Relaxed structures: CaMn2NP

The outermost plane of Mn on both faces of a (100) film of CaMn2NP was replaced by Fe, Ni or Zn. The film has 40 atoms in its cell. They relaxed, at the in-plane lattice that an earlier step gave it.

A (100) film of CaMn2NP, about 7 Å thick (on the ordered crystal's own axes), spin-polarized, relaxed in PBEsol:
40
Lattice="6.7426 0 0 0 10.2864 0 0 0 18.3435" pbc="T T F"
Ca 1.686 0.492 6.521
P 5.057 2.336 6.475
P 1.686 7.951 6.475
Ca 5.057 9.794 6.521
Mn 0.371 3.449 6.558
Mn 3.001 3.449 6.558
N 0 5.143 6.558
N 3.371 5.143 6.558
Mn 3.742 6.837 6.558
Mn 6.372 6.837 6.558
N 0 0 8.214
N 3.371 0 8.214
Mn 3.735 1.725 8.264
Mn 6.379 1.725 8.264
P 1.686 2.725 8.321
Ca 5.057 4.707 8.287
Ca 1.686 5.579 8.287
P 5.057 7.561 8.321
Mn 0.364 8.562 8.264
Mn 3.008 8.562 8.264
P 5.057 2.418 10.022
P 1.686 7.868 10.022
Ca 1.686 0.436 10.056
Mn 0.364 3.419 10.08
Mn 3.008 3.419 10.08
N 0 5.143 10.13
N 3.371 5.143 10.13
Mn 3.735 6.868 10.08
Mn 6.379 6.868 10.08
Ca 5.057 9.85 10.056
N 0 0 11.786
N 3.371 0 11.786
Mn 3.742 1.694 11.786
Mn 6.372 1.694 11.786
Ca 5.057 4.651 11.822
Ca 1.686 5.635 11.822
Mn 0.371 8.593 11.786
Mn 3.001 8.593 11.786
P 1.686 2.808 11.868
P 5.057 7.479 11.868

A (100) film of CaMn2NP, about 7 Å thick (on the ordered crystal's own axes), spin-polarized, relaxed in r2SCAN (doubtful):
40
Lattice="6.7426 0 0 0 10.2864 0 0 0 18.3435" pbc="T T F"
P 5.057 2.259 6.399
Mn 0.345 3.409 6.447
Mn 3.026 3.409 6.447
Mn 3.716 6.877 6.447
Mn 6.397 6.877 6.447
P 1.686 8.027 6.399
Ca 1.686 0.521 6.452
N 0 5.143 6.496
N 3.371 5.143 6.496
Ca 5.057 9.766 6.452
N 0 0 8.216
N 3.371 0 8.216
Ca 5.057 4.703 8.227
Ca 1.686 5.584 8.227
Mn 3.75 1.716 8.265
Mn 6.364 1.716 8.265
P 1.686 2.729 8.294
P 5.057 7.557 8.294
Mn 0.379 8.57 8.265
Mn 2.993 8.57 8.265
P 5.057 2.414 10.05
P 1.686 7.872 10.05
Ca 1.686 0.44 10.117
Mn 0.379 3.427 10.079
Mn 2.993 3.427 10.079
N 0 5.143 10.128
N 3.371 5.143 10.128
Mn 3.75 6.86 10.079
Mn 6.364 6.86 10.079
Ca 5.057 9.846 10.117
N 0 0 11.847
N 3.371 0 11.847
Mn 3.716 1.734 11.896
Mn 6.397 1.734 11.896
P 1.686 2.884 11.944
Ca 5.057 4.623 11.892
Ca 1.686 5.664 11.892
P 5.057 7.402 11.944
Mn 0.345 8.552 11.896
Mn 3.026 8.552 11.896

A (100) film of CaMn2NP, about 7 Å thick (on the ordered crystal's own axes), with Fe for the outermost Mn, spin-polarized, relaxed in PBEsol:
40
Lattice="6.7426 0 0 0 10.2864 0 0 0 18.3924" pbc="T T F"
P 5.057 2.455 6.528
N 0 5.143 6.543
N 3.371 5.143 6.543
P 1.686 7.832 6.528
Ca 1.686 0.491 6.551
Ca 5.057 9.795 6.551
Fe 0.305 3.491 6.712
Fe 3.066 3.491 6.712
Fe 3.677 6.795 6.712
Fe 6.437 6.795 6.712
N 0 0 8.221
N 3.371 0 8.221
Mn 3.75 1.732 8.289
Mn 6.364 1.732 8.289
P 1.686 2.759 8.307
Ca 5.057 4.716 8.334
Ca 1.686 5.57 8.334
P 5.057 7.528 8.307
Mn 0.379 8.554 8.289
Mn 2.993 8.554 8.289
Ca 1.686 0.427 10.059
P 5.057 2.385 10.085
Mn 0.379 3.411 10.104
Mn 2.993 3.411 10.104
Mn 3.75 6.875 10.104
Mn 6.364 6.875 10.104
P 1.686 7.902 10.085
Ca 5.057 9.859 10.059
N 0 5.143 10.171
N 3.371 5.143 10.171
Fe 3.677 1.652 11.68
Fe 6.437 1.652 11.68
Fe 0.305 8.635 11.68
Fe 3.066 8.635 11.68
N 0 0 11.849
N 3.371 0 11.849
Ca 5.057 4.652 11.841
Ca 1.686 5.634 11.841
P 1.686 2.688 11.865
P 5.057 7.598 11.865

A (100) film of CaMn2NP, about 7 Å thick (on the ordered crystal's own axes), with Fe for the outermost Mn, spin-polarized, relaxed in r2SCAN (doubtful):
40
Lattice="6.7426 0 0 0 10.2864 0 0 0 18.3924" pbc="T T F"
P 5.057 2.306 6.362
P 1.686 7.98 6.362
Ca 1.686 0.518 6.475
Ca 5.057 9.769 6.475
Fe 0.32 3.428 6.594
Fe 3.051 3.428 6.594
N 0 5.143 6.582
N 3.371 5.143 6.582
Fe 3.691 6.858 6.594
Fe 6.423 6.858 6.594
N 0 0 8.206
N 3.371 0 8.206
Mn 3.757 1.733 8.25
Mn 6.357 1.733 8.25
P 1.686 2.742 8.325
Ca 5.057 4.709 8.281
Ca 1.686 5.577 8.281
P 5.057 7.545 8.325
Mn 0.386 8.554 8.25
Mn 2.986 8.554 8.25
Ca 1.686 0.434 10.112
P 5.057 2.402 10.068
Mn 0.386 3.41 10.142
Mn 2.986 3.41 10.142
Mn 3.757 6.876 10.142
Mn 6.357 6.876 10.142
P 1.686 7.885 10.068
Ca 5.057 9.852 10.112
N 0 5.143 10.186
N 3.371 5.143 10.186
N 0 0 11.81
N 3.371 0 11.81
Fe 3.691 1.715 11.799
Fe 6.423 1.715 11.799
Fe 0.32 8.571 11.799
Fe 3.051 8.571 11.799
Ca 5.057 4.626 11.917
Ca 1.686 5.661 11.917
P 1.686 2.837 12.031
P 5.057 7.449 12.031

A (100) film of CaMn2NP, about 7 Å thick (on the ordered crystal's own axes), with Ni for the outermost Mn, spin-polarized, relaxed in PBEsol:
40
Lattice="6.7426 0 0 0 10.2864 0 0 0 18.3924" pbc="T T F"
P 5.057 2.29 6.52
N 0 5.143 6.459
N 3.371 5.143 6.459
P 1.686 7.997 6.52
Ca 1.686 0.551 6.562
Ca 5.057 9.736 6.562
Ni 0.289 3.468 6.694
Ni 3.083 3.468 6.694
Ni 3.66 6.819 6.694
Ni 6.454 6.819 6.694
Ca 5.057 4.715 8.235
Ca 1.686 5.572 8.235
N 0 0 8.284
N 3.371 0 8.284
Mn 3.754 1.713 8.31
Mn 6.36 1.713 8.31
P 1.686 2.718 8.308
P 5.057 7.568 8.308
Mn 0.383 8.573 8.31
Mn 2.988 8.573 8.31
P 5.057 2.425 10.084
Mn 0.383 3.43 10.082
Mn 2.988 3.43 10.082
N 0 5.143 10.108
N 3.371 5.143 10.108
Mn 3.754 6.856 10.082
Mn 6.36 6.856 10.082
P 1.686 7.862 10.084
Ca 1.686 0.429 10.157
Ca 5.057 9.858 10.157
Ni 3.66 1.676 11.698
Ni 6.454 1.676 11.698
Ni 0.289 8.611 11.698
Ni 3.083 8.611 11.698
Ca 5.057 4.592 11.831
Ca 1.686 5.694 11.831
N 0 0 11.934
N 3.371 0 11.934
P 1.686 2.853 11.872
P 5.057 7.433 11.872

A (100) film of CaMn2NP, about 7 Å thick (on the ordered crystal's own axes), with Ni for the outermost Mn, spin-polarized, relaxed in r2SCAN (doubtful):
40
Lattice="6.7426 0 0 0 10.2864 0 0 0 18.3924" pbc="T T F"
P 5.057 2.31 6.407
N 0 5.143 6.441
N 3.371 5.143 6.441
P 1.686 7.976 6.407
Ca 1.686 0.551 6.496
Ca 5.057 9.735 6.496
Ni 0.266 3.457 6.635
Ni 3.105 3.457 6.635
Ni 3.637 6.83 6.635
Ni 6.477 6.83 6.635
Ca 5.057 4.715 8.212
Ca 1.686 5.571 8.212
N 0 0 8.255
N 3.371 0 8.255
Mn 3.779 1.731 8.281
Mn 6.335 1.731 8.281
P 1.686 2.733 8.252
P 5.057 7.553 8.252
Mn 0.408 8.556 8.281
Mn 2.963 8.556 8.281
P 5.057 2.41 10.14
Mn 0.408 3.413 10.111
Mn 2.963 3.413 10.111
N 0 5.143 10.137
N 3.371 5.143 10.137
Mn 3.779 6.874 10.111
Mn 6.335 6.874 10.111
P 1.686 7.876 10.14
Ca 1.686 0.428 10.18
Ca 5.057 9.859 10.18
Ni 3.637 1.686 11.757
Ni 6.477 1.686 11.757
Ni 0.266 8.6 11.757
Ni 3.105 8.6 11.757
Ca 5.057 4.592 11.897
Ca 1.686 5.695 11.897
N 0 0 11.951
N 3.371 0 11.951
P 1.686 2.833 11.986
P 5.057 7.454 11.986

A (100) film of CaMn2NP, about 7 Å thick (on the ordered crystal's own axes), with Zn for the outermost Mn, spin-polarized, relaxed in PBEsol:
40
Lattice="6.7426 0 0 0 10.2864 0 0 0 18.3924" pbc="T T F"
Zn 0.384 3.393 6.197
Zn 2.987 3.393 6.197
Zn 3.755 6.894 6.197
Zn 6.359 6.894 6.197
P 5.057 2.087 6.422
P 1.686 8.199 6.422
Ca 1.686 0.616 6.484
Ca 5.057 9.67 6.484
N 0 5.143 6.601
N 3.371 5.143 6.601
Ca 5.057 4.721 8.062
Ca 1.686 5.565 8.062
N 0 0 8.214
N 3.371 0 8.214
Mn 3.715 1.692 8.244
Mn 6.399 1.692 8.244
Mn 0.343 8.594 8.244
Mn 3.028 8.594 8.244
P 1.686 2.643 8.508
P 5.057 7.643 8.508
P 5.057 2.5 9.885
P 1.686 7.786 9.885
Mn 0.343 3.451 10.148
Mn 3.028 3.451 10.148
Mn 3.715 6.835 10.148
Mn 6.399 6.835 10.148
N 0 5.143 10.179
N 3.371 5.143 10.179
Ca 1.686 0.422 10.331
Ca 5.057 9.864 10.331
N 0 0 11.792
N 3.371 0 11.792
Ca 5.057 4.527 11.908
Ca 1.686 5.759 11.908
P 1.686 3.056 11.97
P 5.057 7.231 11.97
Zn 3.755 1.751 12.196
Zn 6.359 1.751 12.196
Zn 0.384 8.536 12.196
Zn 2.987 8.536 12.196

A (100) film of CaMn2NP, about 7 Å thick (on the ordered crystal's own axes), with Zn for the outermost Mn, spin-polarized, relaxed in r2SCAN (doubtful):
40
Lattice="6.7426 0 0 0 10.2864 0 0 0 18.3924" pbc="T T F"
Zn 0.439 3.501 5.707
Zn 2.933 3.501 5.707
Zn 3.81 6.786 5.707
Zn 6.304 6.786 5.707
P 5.057 2.102 6.219
P 1.686 8.184 6.219
Ca 1.686 0.681 6.345
Ca 5.057 9.606 6.345
N 0 5.143 6.446
N 3.371 5.143 6.446
Ca 5.057 4.706 7.869
Ca 1.686 5.581 7.869
N 0 0 8.138
N 3.371 0 8.138
Mn 3.793 1.717 8.201
Mn 6.321 1.717 8.201
Mn 0.422 8.569 8.201
Mn 2.95 8.569 8.201
P 1.686 2.681 8.41
P 5.057 7.605 8.41
P 5.057 2.462 9.982
P 1.686 7.825 9.982
Mn 0.422 3.426 10.192
Mn 2.95 3.426 10.192
Mn 3.793 6.861 10.192
Mn 6.321 6.861 10.192
N 0 5.143 10.255
N 3.371 5.143 10.255
Ca 1.686 0.437 10.523
Ca 5.057 9.849 10.523
N 0 0 11.947
N 3.371 0 11.947
Ca 5.057 4.462 12.047
Ca 1.686 5.824 12.047
P 1.686 3.041 12.173
P 5.057 7.246 12.173
Zn 3.81 1.642 12.686
Zn 6.304 1.642 12.686
Zn 0.439 8.644 12.686
Zn 2.933 8.644 12.686
